Relaxed surfaces of AgZn3GaS5 (P1)

Miller indices refer to the conventional cell with roughly a = 6.4 Å, b = 6.8 Å, c = 10.3 Å, alpha = 70.9°, beta = 90.0°, gamma = 90.0°. A slab's termination, or an adsorbate's site, needn't be the most stable one. Unless it was free, the lattice is the bulk crystal's, which may come from another functional.

A (011) slab (4 Ag, 4 Ga, 20 S and 12 Zn atoms), relaxed in RPBE with the first 28 atoms held:
40
Lattice="6.4768 0 0 0.0062 10.4398 0 0 0 26.3331" pbc="T T F"
S 0.836 2.968 5.95
S 4.095 5.336 6.284
Zn 3.019 3.338 6.467
Zn 6.263 4.819 6.79
S 0.542 9.627 7.027
Ag 2.961 9.797 7.533
Zn 0.127 1.418 7.597
S 4.122 1.64 7.663
Zn 3.314 5.932 8.412
S 0.906 6.128 8.38
Ga 0.038 8.267 8.768
S 4.18 8.067 8.967
Ga 3.266 2.228 9.737
S 0.934 2.111 9.783
S 3.893 4.423 10.238
Ag 6.473 4.507 10.207
S 0.873 8.893 10.962
Zn 3.328 8.931 11.004
S 4.11 0.719 11.313
Zn 0.027 0.688 11.432
Zn 3.206 5.289 12.401
S 0.863 5.292 12.505
Zn 0.02 7.451 12.771
S 4.099 7.502 12.759
S 0.646 1.489 13.612
Ag 3.225 1.504 13.644
Zn 0.041 3.791 14.109
S 4.122 3.894 14.11
S 0.902 8.335 14.823
Zn 3.315 8.038 14.953
Ga 0.067 10.427 15.282
S 4.213 10.244 15.42
Ga 3.334 4.583 16.196
S 0.947 4.422 16.257
Ag 6.167 6.664 16.293
S 3.758 6.717 16.837
Zn 3.094 1.17 16.884
Zn 6.323 2.7 17.289
S 0.889 0.649 17.38
S 4.103 3.022 17.816

A (011) slab with H added as an adsorbate (4 Ag, 4 Ga, 1 H, 20 S and 12 Zn atoms), relaxed in RPBE with the first 28 atoms held:
41
Lattice="6.4768 0 0 0.0062 10.4398 0 0 0 26.3331" pbc="T T F"
S 4.1 3.031 6.015
S 0.885 0.659 6.45
Zn 6.321 2.712 6.543
Zn 3.091 1.178 6.944
S 3.764 6.723 7.004
Ag 6.179 6.686 7.542
S 0.945 4.432 7.578
Ga 3.334 4.589 7.639
S 4.208 10.251 8.409
Ga 0.054 0 8.547
Zn 3.311 8.044 8.885
S 0.898 8.356 9.027
Zn 0.041 3.791 9.724
S 4.122 3.894 9.723
S 0.646 1.489 10.221
Ag 3.225 1.504 10.189
Zn 0.02 7.451 11.062
S 4.099 7.502 11.074
S 0.863 5.292 11.328
Zn 3.206 5.289 11.432
Zn 0.027 0.688 12.401
S 4.11 0.719 12.52
Zn 3.328 8.931 12.829
S 0.873 8.893 12.871
S 3.893 4.423 13.595
Ag 6.473 4.507 13.626
S 0.934 2.111 14.05
Ga 3.266 2.228 14.096
S 4.092 8.205 14.965
Ga 0.123 8.289 15.094
Zn 3.334 5.979 15.396
S 0.911 6.091 15.418
S 4.078 1.639 16.191
Ag 2.408 9.432 16.309
Zn 0.048 1.682 16.365
Zn 6.269 4.978 17.103
Zn 3.068 3.41 17.334
S 4.091 5.437 17.554
S 0.518 10.136 17.681
S 0.885 3.201 17.978
H 1.15 0.404 18.651

A (011) slab with H added as an adsorbate (4 Ag, 4 Ga, 1 H, 20 S and 12 Zn atoms, net moment 1 μB), relaxed in RPBE with the first 28 atoms held:
41
Lattice="6.4768 0 0 0.0062 10.4398 0 0 0 26.3331" pbc="T T F"
S 4.1 3.031 6.015
S 0.885 0.659 6.45
Zn 6.321 2.712 6.543
Zn 3.091 1.178 6.944
S 3.764 6.723 7.004
Ag 6.179 6.686 7.542
S 0.945 4.432 7.578
Ga 3.334 4.589 7.639
S 4.208 10.251 8.409
Ga 0.054 0 8.547
Zn 3.311 8.044 8.885
S 0.898 8.356 9.027
Zn 0.041 3.791 9.724
S 4.122 3.894 9.723
S 0.646 1.489 10.221
Ag 3.225 1.504 10.189
Zn 0.02 7.451 11.062
S 4.099 7.502 11.074
S 0.863 5.292 11.328
Zn 3.206 5.289 11.432
Zn 0.027 0.688 12.401
S 4.11 0.719 12.52
Zn 3.328 8.931 12.829
S 0.873 8.893 12.871
S 3.893 4.423 13.595
Ag 6.473 4.507 13.626
S 0.934 2.111 14.05
Ga 3.266 2.228 14.096
S 4.103 8.133 14.908
Ga 0.056 8.29 15.08
Zn 3.306 5.954 15.411
S 0.904 6.113 15.435
S 4.11 1.649 16.187
Zn 0.109 1.624 16.345
Ag 2.762 9.633 16.383
Zn 6.27 4.961 17.102
Zn 3.065 3.397 17.347
S 0.626 10.047 17.543
S 4.092 5.42 17.56
S 0.881 3.168 17.965
H 1.062 0.298 18.634

A (011) slab with H added as an adsorbate (4 Ag, 4 Ga, 1 H, 20 S and 12 Zn atoms, net moment 1 μB), relaxed in RPBE with the first 28 atoms held:
41
Lattice="6.4768 0 0 0.0062 10.4398 0 0 0 26.3331" pbc="T T F"
S 0.836 2.968 5.95
S 4.095 5.336 6.284
Zn 3.019 3.338 6.467
Zn 6.263 4.819 6.79
S 0.542 9.627 7.027
Ag 2.961 9.797 7.533
Zn 0.127 1.418 7.597
S 4.122 1.64 7.663
Zn 3.314 5.932 8.412
S 0.906 6.128 8.38
Ga 0.038 8.267 8.768
S 4.18 8.067 8.967
Ga 3.266 2.228 9.737
S 0.934 2.111 9.783
S 3.893 4.423 10.238
Ag 6.473 4.507 10.207
S 0.873 8.893 10.962
Zn 3.328 8.931 11.004
S 4.11 0.719 11.313
Zn 0.027 0.688 11.432
Zn 3.206 5.289 12.401
S 0.863 5.292 12.505
Zn 0.02 7.451 12.771
S 4.099 7.502 12.759
S 0.646 1.489 13.612
Ag 3.225 1.504 13.644
Zn 0.041 3.791 14.109
S 4.122 3.894 14.11
S 0.953 8.295 14.809
Zn 3.353 7.979 14.978
H 2.592 2.023 15.252
Ga 0.116 10.376 15.31
S 4.299 10.127 15.45
S 0.958 4.381 16.268
Ga 3.35 4.531 16.252
Ag 6.216 6.634 16.308
Zn 3.072 1.218 16.735
S 3.801 6.669 16.853
Zn 6.343 2.637 17.302
S 0.904 0.581 17.408
S 4.135 2.98 17.843

A (011) slab with H added as an adsorbate (4 Ag, 4 Ga, 1 H, 20 S and 12 Zn atoms, net moment 0.6 μB), relaxed in RPBE with the first 28 atoms held:
41
Lattice="6.4768 0 0 0.0062 10.4398 0 0 0 26.3331" pbc="T T F"
S 0.836 2.968 5.95
S 4.095 5.336 6.284
Zn 3.019 3.338 6.467
Zn 6.263 4.819 6.79
S 0.542 9.627 7.027
Ag 2.961 9.797 7.533
Zn 0.127 1.418 7.597
S 4.122 1.64 7.663
Zn 3.314 5.932 8.412
S 0.906 6.128 8.38
Ga 0.038 8.267 8.768
S 4.18 8.067 8.967
Ga 3.266 2.228 9.737
S 0.934 2.111 9.783
S 3.893 4.423 10.238
Ag 6.473 4.507 10.207
S 0.873 8.893 10.962
Zn 3.328 8.931 11.004
S 4.11 0.719 11.313
Zn 0.027 0.688 11.432
Zn 3.206 5.289 12.401
S 0.863 5.292 12.505
Zn 0.02 7.451 12.771
S 4.099 7.502 12.759
S 0.646 1.489 13.612
Ag 3.225 1.504 13.644
Zn 0.041 3.791 14.109
S 4.122 3.894 14.11
S 0.892 8.356 14.805
Zn 3.303 8.078 14.971
Ga 0.046 0.037 15.345
S 4.196 10.276 15.409
S 0.954 4.373 16.214
Ga 3.32 4.576 16.226
Ag 6.252 6.602 16.279
S 3.835 6.728 16.795
Zn 3.063 1.183 16.935
S 0.874 0.652 17.39
S 4.103 3.034 17.779
Zn 0.017 2.873 17.918
H 0.6 3.305 19.328

A (011) slab with H added as an adsorbate (4 Ag, 4 Ga, 1 H, 20 S and 12 Zn atoms, net moment 0.7 μB), relaxed in RPBE with the first 28 atoms held:
41
Lattice="6.4768 0 0 0.0062 10.4398 0 0 0 26.3331" pbc="T T F"
S 0.836 2.968 5.95
S 4.095 5.336 6.284
Zn 3.019 3.338 6.467
Zn 6.263 4.819 6.79
S 0.542 9.627 7.027
Ag 2.961 9.797 7.533
Zn 0.127 1.418 7.597
S 4.122 1.64 7.663
Zn 3.314 5.932 8.412
S 0.906 6.128 8.38
Ga 0.038 8.267 8.768
S 4.18 8.067 8.967
Ga 3.266 2.228 9.737
S 0.934 2.111 9.783
S 3.893 4.423 10.238
Ag 6.473 4.507 10.207
S 0.873 8.893 10.962
Zn 3.328 8.931 11.004
S 4.11 0.719 11.313
Zn 0.027 0.688 11.432
Zn 3.206 5.289 12.401
S 0.863 5.292 12.505
Zn 0.02 7.451 12.771
S 4.099 7.502 12.759
S 0.646 1.489 13.612
Ag 3.225 1.504 13.644
Zn 0.041 3.791 14.109
S 4.122 3.894 14.11
S 0.889 8.347 14.824
Zn 3.263 8.277 14.805
Ga 0.075 0.02 15.3
S 4.211 10.339 15.454
S 0.826 4.253 16.364
Ga 3.307 4.282 16.383
Ag 6.428 6.588 16.37
S 3.912 6.81 16.61
Zn 3.115 0.997 17.16
S 0.87 0.51 17.442
Zn 6.245 2.557 17.499
H 3.454 7.406 17.74
S 4.104 2.719 18.261

A (011) slab with H added as an adsorbate (4 Ag, 4 Ga, 1 H, 20 S and 12 Zn atoms), relaxed in RPBE with the first 28 atoms held:
41
Lattice="6.4768 0 0 0.0062 10.4398 0 0 0 26.3331" pbc="T T F"
S 4.1 3.031 6.015
S 0.885 0.659 6.45
Zn 6.321 2.712 6.543
Zn 3.091 1.178 6.944
S 3.764 6.723 7.004
Ag 6.179 6.686 7.542
S 0.945 4.432 7.578
Ga 3.334 4.589 7.639
S 4.208 10.251 8.409
Ga 0.054 0 8.547
Zn 3.311 8.044 8.885
S 0.898 8.356 9.027
Zn 0.041 3.791 9.724
S 4.122 3.894 9.723
S 0.646 1.489 10.221
Ag 3.225 1.504 10.189
Zn 0.02 7.451 11.062
S 4.099 7.502 11.074
S 0.863 5.292 11.328
Zn 3.206 5.289 11.432
Zn 0.027 0.688 12.401
S 4.11 0.719 12.52
Zn 3.328 8.931 12.829
S 0.873 8.893 12.871
S 3.893 4.423 13.595
Ag 6.473 4.507 13.626
S 0.934 2.111 14.05
Ga 3.266 2.228 14.096
S 4.136 8.136 14.921
Ga 0.014 8.158 15.011
Zn 3.352 5.939 15.407
S 0.923 6.056 15.48
Zn 6.427 2.164 16.135
S 4.088 1.707 16.277
Ag 2.978 9.864 16.461
S 0.675 9.114 17.106
H 6.421 10.258 17.117
Zn 6.268 5.016 17.225
Zn 3.041 3.433 17.518
S 4.066 5.464 17.619
S 0.827 3.098 18.046

A (011) slab (4 Ag, 4 Ga, 20 S and 12 Zn atoms), relaxed in r2SCAN with the first 20 atoms held:
40
Lattice="6.3394 0 0 0.0061 10.1996 0 0 0 26.0683" pbc="T T F"
S 0.814 2.906 5.958
S 4.007 5.245 6.279
Zn 2.952 3.284 6.468
Zn 6.122 4.712 6.8
S 0.511 9.405 6.993
Zn 0.108 1.39 7.565
S 4.04 1.614 7.621
Ag 2.877 9.593 7.553
S 0.892 5.996 8.341
Zn 3.239 5.803 8.371
Ga 0.029 8.087 8.715
S 4.086 7.89 8.925
S 0.909 2.05 9.703
Ga 3.191 2.171 9.658
S 3.806 4.321 10.146
Ag 6.325 4.393 10.102
S 0.848 8.683 10.861
Zn 3.234 8.722 10.9
S 4.022 0.693 11.197
Zn 0.021 0.664 11.32
Zn 3.152 5.144 12.241
S 0.85 5.157 12.357
S 4.002 7.31 12.616
Zn 6.341 7.274 12.555
S 0.634 1.472 13.441
Ag 3.167 1.422 13.494
Zn 0.022 3.72 13.913
S 4.015 3.787 13.963
S 0.885 8.14 14.568
Zn 3.226 7.832 14.758
Ga 0.061 10.178 15.061
S 4.121 9.976 15.216
S 0.903 4.311 16.032
Ga 3.232 4.476 16.001
Ag 6.013 6.508 15.982
Zn 3.003 1.141 16.614
S 3.661 6.569 16.622
Zn 6.157 2.616 17.027
S 0.853 0.607 17.123
S 3.988 2.935 17.571

A (011) slab with H added as an adsorbate (4 Ag, 4 Ga, 1 H, 20 S and 12 Zn atoms, net moment 1 μB), relaxed in r2SCAN with the first 20 atoms held:
41
Lattice="6.3394 0 0 0.0061 10.1996 0 0 0 26.0683" pbc="T T F"
S 3.996 2.941 6.02
S 0.854 0.607 6.435
Zn 6.167 2.616 6.544
Zn 3.002 1.141 6.957
S 3.666 6.563 6.964
S 0.917 4.304 7.547
Ga 3.248 4.472 7.602
Ag 6.019 6.491 7.584
S 4.112 9.993 8.374
Ga 0.053 10.177 8.494
Zn 3.239 7.84 8.82
S 0.892 8.143 8.97
Zn 0.03 3.695 9.65
S 4.032 3.802 9.65
S 0.624 1.454 10.129
Ag 3.143 1.466 10.1
Zn 0.007 7.274 10.955
S 4.006 7.326 10.963
S 0.843 5.163 11.213
Zn 3.138 5.164 11.32
Zn 0.09 0.646 12.276
S 4.095 0.702 12.316
S 0.894 8.686 12.677
Zn 3.264 8.746 12.668
S 3.81 4.356 13.376
Ag 0.038 4.403 13.537
S 1.021 2.013 13.863
Ga 3.297 2.17 13.875
S 4.178 7.941 14.627
Ga 0.115 8.152 14.853
H 5.747 3.829 15.102
Zn 3.352 5.86 15.216
S 1.036 6.109 15.224
S 4.132 1.64 15.923
Ag 2.961 9.632 16.022
Zn 0.214 1.426 16.052
Zn 6.178 4.639 16.608
S 0.598 9.438 16.592
Zn 3.053 3.328 17.094
S 4.115 5.284 17.289
S 0.931 2.938 17.639

A (011) slab with H added as an adsorbate (4 Ag, 4 Ga, 1 H, 20 S and 12 Zn atoms, net moment 1 μB), relaxed in r2SCAN with the first 20 atoms held:
41
Lattice="6.3394 0 0 0.0061 10.1996 0 0 0 26.0683" pbc="T T F"
S 0.814 2.906 5.958
S 4.007 5.245 6.279
Zn 2.952 3.284 6.468
Zn 6.122 4.712 6.8
S 0.511 9.405 6.993
Zn 0.108 1.39 7.565
S 4.04 1.614 7.621
Ag 2.877 9.593 7.553
S 0.892 5.996 8.341
Zn 3.239 5.803 8.371
Ga 0.029 8.087 8.715
S 4.086 7.89 8.925
S 0.909 2.05 9.703
Ga 3.191 2.171 9.658
S 3.806 4.321 10.146
Ag 6.325 4.393 10.102
S 0.848 8.683 10.861
Zn 3.234 8.722 10.9
S 4.022 0.693 11.197
Zn 0.021 0.664 11.32
Zn 3.155 5.158 12.248
S 0.845 5.162 12.352
S 3.999 7.321 12.615
Zn 6.337 7.292 12.58
S 0.642 1.463 13.42
Ag 3.171 1.435 13.492
Zn 6.337 3.672 13.873
S 4.012 3.797 13.943
S 0.882 8.167 14.567
Zn 3.223 7.863 14.768
Ga 0.045 0.016 15.088
S 4.117 10 15.21
S 0.93 4.308 15.937
Ga 3.264 4.495 16.007
Ag 6.055 6.476 15.972
Zn 3.006 1.156 16.638
S 3.7 6.592 16.609
S 0.856 0.635 17.116
Zn 6.305 2.758 17.379
S 4.012 2.956 17.54
H 0.74 3.434 18.633

A (011) slab with H added as an adsorbate (4 Ag, 4 Ga, 1 H, 20 S and 12 Zn atoms, net moment 1 μB), relaxed in r2SCAN with the first 20 atoms held:
41
Lattice="6.3394 0 0 0.0061 10.1996 0 0 0 26.0683" pbc="T T F"
S 3.996 2.941 6.02
S 0.854 0.607 6.435
Zn 6.167 2.616 6.544
Zn 3.002 1.141 6.957
S 3.666 6.563 6.964
S 0.917 4.304 7.547
Ga 3.248 4.472 7.602
Ag 6.019 6.491 7.584
S 4.112 9.993 8.374
Ga 0.053 10.177 8.494
Zn 3.239 7.84 8.82
S 0.892 8.143 8.97
Zn 0.03 3.695 9.65
S 4.032 3.802 9.65
S 0.624 1.454 10.129
Ag 3.143 1.466 10.1
Zn 0.007 7.274 10.955
S 4.006 7.326 10.963
S 0.843 5.163 11.213
Zn 3.138 5.164 11.32
Zn 0.029 0.711 12.306
S 4.024 0.747 12.368
S 0.852 8.73 12.585
Zn 3.217 8.764 12.635
S 3.795 4.338 13.435
Ag 6.33 4.306 13.469
S 0.905 1.985 14.043
Ga 3.201 2.181 13.956
S 4.036 8.001 14.662
Ga 0.078 8.19 14.786
S 0.873 6.044 15.143
Zn 3.221 5.877 15.167
S 4.011 1.607 16.019
Ag 2.636 9.448 16.084
Zn 0.06 1.56 16.265
Zn 6.13 4.903 16.778
Zn 2.983 3.361 17.1
S 3.994 5.35 17.268
S 0.61 9.792 17.396
S 0.84 3.174 17.728
H 1.096 0.257 18.467

A (011) slab with H added as an adsorbate (4 Ag, 4 Ga, 1 H, 20 S and 12 Zn atoms, net moment 0.7 μB), relaxed in r2SCAN with the first 20 atoms held:
41
Lattice="6.3394 0 0 0.0061 10.1996 0 0 0 26.0683" pbc="T T F"
S 3.996 2.941 6.02
S 0.854 0.607 6.435
Zn 6.167 2.616 6.544
Zn 3.002 1.141 6.957
S 3.666 6.563 6.964
S 0.917 4.304 7.547
Ga 3.248 4.472 7.602
Ag 6.019 6.491 7.584
S 4.112 9.993 8.374
Ga 0.053 10.177 8.494
Zn 3.239 7.84 8.82
S 0.892 8.143 8.97
Zn 0.03 3.695 9.65
S 4.032 3.802 9.65
S 0.624 1.454 10.129
Ag 3.143 1.466 10.1
Zn 0.007 7.274 10.955
S 4.006 7.326 10.963
S 0.843 5.163 11.213
Zn 3.138 5.164 11.32
Zn 0.026 0.645 12.234
S 4.053 0.726 12.355
Zn 3.242 8.752 12.638
S 0.862 8.692 12.691
S 3.819 4.391 13.432
Ag 0.022 4.346 13.539
S 1.004 1.943 13.867
Ga 3.26 2.225 13.906
S 4.099 7.993 14.659
Ga 0.039 8.067 14.787
Zn 3.303 5.875 15.226
S 0.953 6.054 15.225
Zn 6.208 2.574 15.754
S 4.029 1.724 16.015
Ag 2.897 9.708 16.06
H 6.274 0.136 16.516
S 0.587 9.17 16.715
Zn 6.105 4.871 16.813
Zn 2.976 3.435 17.213
S 3.993 5.426 17.368
S 0.857 3.073 17.784

A (011) slab (4 Ag, 4 Ga, 20 S and 12 Zn atoms), relaxed in r2SCAN with the first 20 atoms held:
40
Lattice="6.3394 0 0 0.0061 10.1996 0 0 0 26.0683" pbc="T T F"
S 3.996 2.941 6.02
S 0.854 0.607 6.435
Zn 6.167 2.616 6.544
Zn 3.002 1.141 6.957
S 3.666 6.563 6.964
S 0.917 4.304 7.547
Ga 3.248 4.472 7.602
Ag 6.019 6.491 7.584
S 4.112 9.993 8.374
Ga 0.053 10.177 8.494
Zn 3.239 7.84 8.82
S 0.892 8.143 8.97
Zn 0.03 3.695 9.65
S 4.032 3.802 9.65
S 0.624 1.454 10.129
Ag 3.143 1.466 10.1
Zn 0.007 7.274 10.955
S 4.006 7.326 10.963
S 0.843 5.163 11.213
Zn 3.138 5.164 11.32
Zn 0.038 0.663 12.286
S 4.031 0.695 12.341
S 0.836 8.681 12.707
Zn 3.214 8.728 12.662
S 3.807 4.331 13.41
Ag 6.325 4.399 13.483
S 0.914 2.06 13.892
Ga 3.202 2.174 13.879
S 4.081 7.901 14.638
Ga 0.025 8.09 14.86
Zn 3.244 5.811 15.192
S 0.896 6.003 15.232
S 4.046 1.622 15.927
Zn 0.108 1.392 16.024
Ag 2.88 9.606 16.02
S 0.513 9.406 16.583
Zn 6.131 4.713 16.773
Zn 2.957 3.284 17.091
S 4.013 5.246 17.281
S 0.823 2.911 17.624

A (011) slab with CO added as an adsorbate (4 Ag, 1 C, 4 Ga, 1 O, 20 S and 12 Zn atoms), relaxed in r2SCAN with the first 20 atoms held:
42
Lattice="6.3394 0 0 0.0061 10.1996 0 0 0 26.0683" pbc="T T F"
S 3.996 2.941 6.02
S 0.854 0.607 6.435
Zn 6.167 2.616 6.544
Zn 3.002 1.141 6.957
S 3.666 6.563 6.964
S 0.917 4.304 7.547
Ga 3.248 4.472 7.602
Ag 6.019 6.491 7.584
S 4.112 9.993 8.374
Ga 0.053 10.177 8.494
Zn 3.239 7.84 8.82
S 0.892 8.143 8.97
Zn 0.03 3.695 9.65
S 4.032 3.802 9.65
S 0.624 1.454 10.129
Ag 3.143 1.466 10.1
Zn 0.007 7.274 10.955
S 4.006 7.326 10.963
S 0.843 5.163 11.213
Zn 3.138 5.164 11.32
Zn 0.035 0.661 12.279
S 4.03 0.687 12.333
S 0.841 8.682 12.695
Zn 3.218 8.724 12.678
S 3.808 4.313 13.411
Ag 6.324 4.404 13.487
S 0.913 2.062 13.877
Ga 3.199 2.145 13.884
S 4.074 7.943 14.674
Ga 0.03 8.095 14.838
Zn 3.26 5.821 15.163
S 0.907 6.012 15.224
S 4.03 1.552 15.921
Zn 0.103 1.391 15.997
S 0.601 9.42 16.524
Ag 3.115 9.372 16.637
Zn 6.139 4.702 16.738
Zn 2.972 3.25 17.049
S 4.018 5.221 17.255
S 0.831 2.906 17.599
C 3.987 8.839 18.479
O 4.412 8.551 19.483

A (011) slab with CO added as an adsorbate (4 Ag, 1 C, 4 Ga, 1 O, 20 S and 12 Zn atoms), relaxed in r2SCAN with the first 20 atoms held:
42
Lattice="6.3394 0 0 0.0061 10.1996 0 0 0 26.0683" pbc="T T F"
S 0.814 2.906 5.958
S 4.007 5.245 6.279
Zn 2.952 3.284 6.468
Zn 6.122 4.712 6.8
S 0.511 9.405 6.993
Zn 0.108 1.39 7.565
S 4.04 1.614 7.621
Ag 2.877 9.593 7.553
S 0.892 5.996 8.341
Zn 3.239 5.803 8.371
Ga 0.029 8.087 8.715
S 4.086 7.89 8.925
S 0.909 2.05 9.703
Ga 3.191 2.171 9.658
S 3.806 4.321 10.146
Ag 6.325 4.393 10.102
S 0.848 8.683 10.861
Zn 3.234 8.722 10.9
S 4.022 0.693 11.197
Zn 0.021 0.664 11.32
Zn 3.155 5.153 12.234
S 0.855 5.168 12.344
S 4.001 7.316 12.613
Zn 6.341 7.279 12.581
S 0.637 1.479 13.442
Ag 3.169 1.422 13.495
Zn 0.028 3.75 13.909
S 4.023 3.788 13.945
S 0.848 8.096 14.623
Zn 3.206 7.847 14.738
Ga 0.075 10.169 15.05
S 4.13 9.978 15.216
S 0.915 4.391 16.008
Ga 3.256 4.503 15.972
Zn 3.022 1.176 16.582
S 3.752 6.583 16.569
Ag 6.266 6.734 16.664
Zn 6.187 2.669 16.979
S 0.87 0.654 17.103
S 4.015 2.963 17.544
C 0.816 7.371 18.465
O 1.274 7.65 19.458

A (011) slab with CO added as an adsorbate (4 Ag, 1 C, 4 Ga, 1 O, 20 S and 12 Zn atoms), relaxed in r2SCAN with the first 20 atoms held:
42
Lattice="6.3394 0 0 0.0061 10.1996 0 0 0 26.0683" pbc="T T F"
S 3.996 2.941 6.02
S 0.854 0.607 6.435
Zn 6.167 2.616 6.544
Zn 3.002 1.141 6.957
S 3.666 6.563 6.964
S 0.917 4.304 7.547
Ga 3.248 4.472 7.602
Ag 6.019 6.491 7.584
S 4.112 9.993 8.374
Ga 0.053 10.177 8.494
Zn 3.239 7.84 8.82
S 0.892 8.143 8.97
Zn 0.03 3.695 9.65
S 4.032 3.802 9.65
S 0.624 1.454 10.129
Ag 3.143 1.466 10.1
Zn 0.007 7.274 10.955
S 4.006 7.326 10.963
S 0.843 5.163 11.213
Zn 3.138 5.164 11.32
Zn 0.032 0.662 12.286
S 4.027 0.691 12.344
S 0.836 8.679 12.71
Zn 3.215 8.723 12.666
S 3.812 4.324 13.405
Ag 6.329 4.393 13.481
S 0.912 2.054 13.897
Ga 3.199 2.177 13.883
S 4.081 7.873 14.636
Ga 0.02 8.073 14.858
Zn 3.238 5.773 15.196
S 0.897 5.991 15.236
S 4.048 1.606 15.913
Zn 0.105 1.38 16.02
Ag 2.88 9.591 15.992
S 0.519 9.392 16.581
Zn 6.134 4.707 16.774
Zn 3.051 3.162 17.328
S 4.01 5.221 17.274
S 0.806 2.895 17.635
C 3.78 2.382 19.262
O 4.033 2.08 20.313

A (021) slab (8 Ag, 8 Ga, 40 S and 24 Zn atoms), relaxed in r2SCAN with the first 40 atoms held:
80
Lattice="6.3648 0 0 0.0034 19.3976 0 0 0 25.7852" pbc="T T F"
S 0.839 3.863 10.555
Zn 3.245 3.887 10.612
S 0.918 7.636 10.638
Ga 3.203 7.767 10.634
Zn 3.222 11.599 10.631
S 0.864 11.828 10.599
S 0.627 15.521 10.645
Zn 3.146 0.053 10.725
Ag 3.165 15.533 10.667
S 0.837 0.018 10.832
S 4.033 5.861 11.606
Zn 0.021 5.787 11.721
Ga 0.018 13.606 11.73
Zn 0.002 1.944 11.77
S 4.012 1.996 11.776
S 3.821 9.642 11.8
Ag 6.359 9.729 11.795
S 4.101 13.438 11.795
Zn 0.029 17.501 11.834
S 4.04 17.604 11.876
S 0.844 13.565 13.909
Zn 3.223 1.903 13.986
S 0.865 2.133 13.954
S 0.628 5.825 14
Ag 3.166 5.837 14.021
Zn 3.249 13.589 13.967
S 0.922 17.338 13.993
Ga 3.207 17.469 13.989
Zn 3.15 9.755 14.08
S 0.842 9.72 14.187
S 4.037 15.563 14.96
Ag 6.36 0.033 15.15
S 4.101 3.743 15.15
Ga 0.019 3.91 15.084
Zn 0.007 11.646 15.125
S 4.017 11.698 15.13
Zn 0.026 15.489 15.076
Zn 0.03 7.806 15.189
S 4.041 7.908 15.231
S 3.825 19.344 15.154
S 0.776 2.146 7.124
S 0.46 5.835 7.206
S 0.731 13.552 7.193
S 0.813 17.318 7.207
S 0.756 9.711 7.367
Ag 2.838 5.798 7.779
Zn 2.837 1.877 7.864
Zn 2.885 9.788 7.928
Zn 2.832 13.604 7.864
Ga 2.83 17.383 7.94
S 4.046 15.528 8.183
Ga 0.057 3.932 8.311
Zn 0.085 15.429 8.335
Ag 0.083 0.084 8.387
S 4.074 3.709 8.432
Zn 0.084 7.751 8.427
Zn 0.068 11.673 8.36
S 4.017 11.722 8.429
S 4.031 7.912 8.513
S 3.878 19.294 8.474
S 0.84 3.829 17.256
S 0.886 11.863 17.301
S 0.686 15.567 17.319
Zn 3.311 3.855 17.356
S 0.896 7.669 17.37
Ga 3.237 7.811 17.376
Zn 3.329 11.579 17.403
Zn 3.233 0.012 17.546
Ag 3.264 15.598 17.487
S 0.883 19.385 17.576
Zn 6.13 5.786 17.839
Zn 6.043 1.836 17.883
Ga 6.043 13.65 17.872
Ag 6.02 9.797 17.991
Zn 5.969 17.56 17.988
S 3.97 5.862 18.388
S 3.943 2.015 18.533
S 3.655 9.637 18.602
S 4.044 13.425 18.627
S 3.936 17.627 18.761

A (013) slab (8 Ag, 8 Ga, 40 S and 24 Zn atoms), relaxed in r2SCAN with the first 40 atoms held:
80
Lattice="6.3648 0 0 0.0145 19.3834 0 0 0 25.8072" pbc="T T F"
S 4.008 1.941 10.63
Ga 0.015 5.763 10.631
S 4.033 9.54 10.557
S 4.041 13.703 10.602
Zn 6.363 1.91 10.672
Zn 0.022 9.602 10.679
Zn 0.031 13.615 10.67
S 3.827 17.412 10.74
Ag 6.365 17.451 10.662
S 4.097 5.736 10.809
S 0.861 3.894 11.603
Zn 3.142 0.058 11.785
Zn 3.219 3.807 11.818
S 0.84 7.629 11.759
Zn 3.246 7.691 11.767
S 0.629 11.594 11.788
Ag 3.167 11.618 11.788
Ga 3.209 15.463 11.778
S 0.833 0.133 11.868
S 0.924 15.401 11.893
S 4.039 15.349 13.914
Zn 0.021 0.041 14.027
S 4.032 0.128 13.959
Ag 6.355 3.877 14.019
S 4.013 7.75 13.987
Zn 6.368 7.719 14.029
Ga 0.02 11.572 13.988
Zn 0.028 15.411 14.036
S 3.817 3.837 14.097
S 4.102 11.545 14.166
S 0.866 9.703 14.96
Ga 3.2 1.889 15.135
Zn 3.147 5.867 15.142
S 0.845 13.438 15.116
Zn 3.251 13.5 15.124
S 0.634 17.402 15.145
Ag 3.172 17.427 15.145
S 0.838 5.942 15.225
Zn 3.224 9.616 15.175
S 0.914 1.827 15.25
S 3.868 3.651 7.031
S 3.951 7.922 7.112
S 3.931 15.499 7.232
S 3.672 11.616 7.304
S 4.026 19.292 7.43
Zn 5.888 3.845 7.818
Zn 6.018 7.757 7.861
Ag 6.034 11.623 7.875
Zn 6.029 15.499 7.906
Ga 6.126 19.328 7.988
S 0.898 17.456 8.167
Ag 3.278 5.78 8.299
S 0.807 1.882 8.407
Zn 3.295 1.953 8.387
S 0.666 5.741 8.431
Ga 3.256 9.678 8.354
Zn 3.199 13.597 8.377
S 0.905 9.541 8.525
S 0.855 13.714 8.53
Zn 3.283 17.3 8.454
S 4.025 1.805 17.258
S 4.07 5.959 17.316
S 3.999 13.498 17.341
Zn 0.076 1.929 17.449
S 3.881 9.664 17.426
Zn 0.047 13.484 17.421
Ga 0.051 17.426 17.361
Zn 0.167 5.703 17.481
Ag 0.119 9.696 17.484
S 4.105 17.362 17.613
Zn 2.941 15.438 17.847
Zn 2.923 19.303 17.801
Ga 2.848 7.711 17.93
Ag 2.775 3.932 18.012
Zn 2.754 11.6 17.984
S 0.775 15.519 18.367
S 0.791 19.254 18.472
S 0.443 3.781 18.664
S 0.862 7.589 18.726
S 0.725 11.804 18.754
